Relaxed structures: KRb3Pd2H4

A uniaxial stress strained KRb3Pd2H4 along [010]. Positive strain is tensile. Indices refer to the conventional cell of the ordered crystal (Amm2). On the tetragonal axes of the simpler crystal in which K and Rb aren't told apart, [010] is of the type <110>. The atoms and the rest of the lattice relaxed, so that the only stress is the imposed one.

KRb3Pd2H4 (Amm2), relaxed in HSE06:
{"group": "Amm2", "cell": {"a": 6.077, "b": 6.081, "c": 12.771}, "sites": [["H", "2a", 0, 0, 0.1292], ["H", "2a", 0, 0, 0.8639], ["H", "2b", 0.5, 0, 0.3696], ["H", "2b", 0.5, 0, 0.6359], ["K", "2b", 0.5, 0, 0.8679], ["Pd", "2a", 0, 0, 0.9962], ["Pd", "2b", 0.5, 0, 0.502], ["Rb", "2a", 0, 0, 0.3618], ["Rb", "2a", 0, 0, 0.6361], ["Rb", "2b", 0.5, 0, 0.1374]]}

KRb3Pd2H4 (Amm2), -0.8% uniaxial strain along [010], relaxed in HSE06:
{"group": "Amm2", "cell": {"a": 6.086, "b": 6.032, "c": 12.792}, "sites": [["H", "2a", 0, 0, 0.1359], ["H", "2a", 0, 0, 0.8709], ["H", "2b", 0.5, 0, 0.3645], ["H", "2b", 0.5, 0, 0.6304], ["K", "2b", 0.5, 0, 0.1317], ["Pd", "2a", 0, 0, 0.0037], ["Pd", "2b", 0.5, 0, 0.4982], ["Rb", "2a", 0, 0, 0.3639], ["Rb", "2a", 0, 0, 0.6382], ["Rb", "2b", 0.5, 0, 0.8624]]}

KRb3Pd2H4 (Amm2), -0.8% uniaxial strain along [010], relaxed in PBEsol:
{"group": "Amm2", "cell": {"a": 5.944, "b": 5.892, "c": 12.607}, "sites": [["H", "2a", 0, 0, 0.1368], ["H", "2a", 0, 0, 0.8698], ["H", "2b", 0.5, 0, 0.3639], ["H", "2b", 0.5, 0, 0.6316], ["K", "2b", 0.5, 0, 0.131], ["Pd", "2a", 0, 0, 0.0035], ["Pd", "2b", 0.5, 0, 0.4984], ["Rb", "2a", 0, 0, 0.3645], ["Rb", "2a", 0, 0, 0.6377], ["Rb", "2b", 0.5, 0, 0.8629]]}

KRb3Pd2H4 (Amm2), -0.8% uniaxial strain along [010], relaxed in r2SCAN:
{"group": "Amm2", "cell": {"a": 6.028, "b": 5.976, "c": 12.683}, "sites": [["H", "2a", 0, 0, 0.1369], ["H", "2a", 0, 0, 0.8706], ["H", "2b", 0.5, 0, 0.3635], ["H", "2b", 0.5, 0, 0.6308], ["K", "2b", 0.5, 0, 0.1304], ["Pd", "2a", 0, 0, 0.004], ["Pd", "2b", 0.5, 0, 0.498], ["Rb", "2a", 0, 0, 0.3651], ["Rb", "2a", 0, 0, 0.6381], ["Rb", "2b", 0.5, 0, 0.8628]]}

KRb3Pd2H4 (Amm2), -1.6% uniaxial strain along [010], relaxed in HSE06:
{"group": "Amm2", "cell": {"a": 6.096, "b": 5.983, "c": 12.814}, "sites": [["H", "2a", 0, 0, 0.1289], ["H", "2a", 0, 0, 0.8643], ["H", "2b", 0.5, 0, 0.3696], ["H", "2b", 0.5, 0, 0.6351], ["K", "2b", 0.5, 0, 0.8686], ["Pd", "2a", 0, 0, 0.9963], ["Pd", "2b", 0.5, 0, 0.5016], ["Rb", "2a", 0, 0, 0.3618], ["Rb", "2a", 0, 0, 0.6361], ["Rb", "2b", 0.5, 0, 0.1378]]}

KRb3Pd2H4 (Amm2), -1.6% uniaxial strain along [010], relaxed in PBEsol:
{"group": "Amm2", "cell": {"a": 5.951, "b": 5.844, "c": 12.628}, "sites": [["H", "2a", 0, 0, 0.1365], ["H", "2a", 0, 0, 0.87], ["H", "2b", 0.5, 0, 0.3642], ["H", "2b", 0.5, 0, 0.6316], ["K", "2b", 0.5, 0, 0.1307], ["Pd", "2a", 0, 0, 0.0035], ["Pd", "2b", 0.5, 0, 0.4986], ["Rb", "2a", 0, 0, 0.3645], ["Rb", "2a", 0, 0, 0.6378], ["Rb", "2b", 0.5, 0, 0.8626]]}

KRb3Pd2H4 (Amm2), -1.6% uniaxial strain along [010], relaxed in r2SCAN:
{"group": "Amm2", "cell": {"a": 6.035, "b": 5.928, "c": 12.703}, "sites": [["H", "2a", 0, 0, 0.1293], ["H", "2a", 0, 0, 0.8633], ["H", "2b", 0.5, 0, 0.3692], ["H", "2b", 0.5, 0, 0.6362], ["K", "2b", 0.5, 0, 0.8699], ["Pd", "2a", 0, 0, 0.996], ["Pd", "2b", 0.5, 0, 0.5019], ["Rb", "2a", 0, 0, 0.3618], ["Rb", "2a", 0, 0, 0.635], ["Rb", "2b", 0.5, 0, 0.1374]]}

KRb3Pd2H4 (Amm2), -2.4% uniaxial strain along [010], relaxed in HSE06:
{"group": "Amm2", "cell": {"a": 6.105, "b": 5.935, "c": 12.838}, "sites": [["H", "2a", 0, 0, 0.1355], ["H", "2a", 0, 0, 0.8713], ["H", "2b", 0.5, 0, 0.3654], ["H", "2b", 0.5, 0, 0.6304], ["K", "2b", 0.5, 0, 0.131], ["Pd", "2a", 0, 0, 0.0037], ["Pd", "2b", 0.5, 0, 0.4986], ["Rb", "2a", 0, 0, 0.364], ["Rb", "2a", 0, 0, 0.6383], ["Rb", "2b", 0.5, 0, 0.862]]}

KRb3Pd2H4 (Amm2), -2.4% uniaxial strain along [010], relaxed in PBEsol:
{"group": "Amm2", "cell": {"a": 5.958, "b": 5.797, "c": 12.651}, "sites": [["H", "2a", 0, 0, 0.1363], ["H", "2a", 0, 0, 0.8702], ["H", "2b", 0.5, 0, 0.3646], ["H", "2b", 0.5, 0, 0.6315], ["K", "2b", 0.5, 0, 0.1304], ["Pd", "2a", 0, 0, 0.0035], ["Pd", "2b", 0.5, 0, 0.4987], ["Rb", "2a", 0, 0, 0.3644], ["Rb", "2a", 0, 0, 0.638], ["Rb", "2b", 0.5, 0, 0.8624]]}

KRb3Pd2H4 (Amm2), -2.4% uniaxial strain along [010], relaxed in r2SCAN:
{"group": "Amm2", "cell": {"a": 6.043, "b": 5.879, "c": 12.725}, "sites": [["H", "2a", 0, 0, 0.1365], ["H", "2a", 0, 0, 0.8709], ["H", "2b", 0.5, 0, 0.3642], ["H", "2b", 0.5, 0, 0.6308], ["K", "2b", 0.5, 0, 0.1298], ["Pd", "2a", 0, 0, 0.004], ["Pd", "2b", 0.5, 0, 0.4983], ["Rb", "2a", 0, 0, 0.3649], ["Rb", "2a", 0, 0, 0.6383], ["Rb", "2b", 0.5, 0, 0.8623]]}

KRb3Pd2H4 (Amm2), -2.4% uniaxial strain along [010], other dimensions held, relaxed in HSE06:
{"group": "Amm2", "cell": {"a": 6.077, "b": 5.935, "c": 12.771}, "sites": [["H", "2a", 0, 0, 0.1361], ["H", "2a", 0, 0, 0.8707], ["H", "2b", 0.5, 0, 0.3644], ["H", "2b", 0.5, 0, 0.6307], ["K", "2b", 0.5, 0, 0.1317], ["Pd", "2a", 0, 0, 0.0037], ["Pd", "2b", 0.5, 0, 0.4984], ["Rb", "2a", 0, 0, 0.3637], ["Rb", "2a", 0, 0, 0.6387], ["Rb", "2b", 0.5, 0, 0.8619]]}

KRb3Pd2H4 (Amm2), -2.4% uniaxial strain along [010], other dimensions held, relaxed in PBEsol:
{"group": "Amm2", "cell": {"a": 5.937, "b": 5.797, "c": 12.587}, "sites": [["H", "2a", 0, 0, 0.1369], ["H", "2a", 0, 0, 0.8696], ["H", "2b", 0.5, 0, 0.3638], ["H", "2b", 0.5, 0, 0.6319], ["K", "2b", 0.5, 0, 0.131], ["Pd", "2a", 0, 0, 0.0035], ["Pd", "2b", 0.5, 0, 0.4985], ["Rb", "2a", 0, 0, 0.3642], ["Rb", "2a", 0, 0, 0.6383], ["Rb", "2b", 0.5, 0, 0.8622]]}

KRb3Pd2H4 (Amm2), -2.4% uniaxial strain along [010], other dimensions held, relaxed in r2SCAN:
{"group": "Amm2", "cell": {"a": 6.021, "b": 5.879, "c": 12.664}, "sites": [["H", "2a", 0, 0, 0.1371], ["H", "2a", 0, 0, 0.8704], ["H", "2b", 0.5, 0, 0.3634], ["H", "2b", 0.5, 0, 0.6311], ["K", "2b", 0.5, 0, 0.1304], ["Pd", "2a", 0, 0, 0.004], ["Pd", "2b", 0.5, 0, 0.4981], ["Rb", "2a", 0, 0, 0.3647], ["Rb", "2a", 0, 0, 0.6387], ["Rb", "2b", 0.5, 0, 0.8622]]}
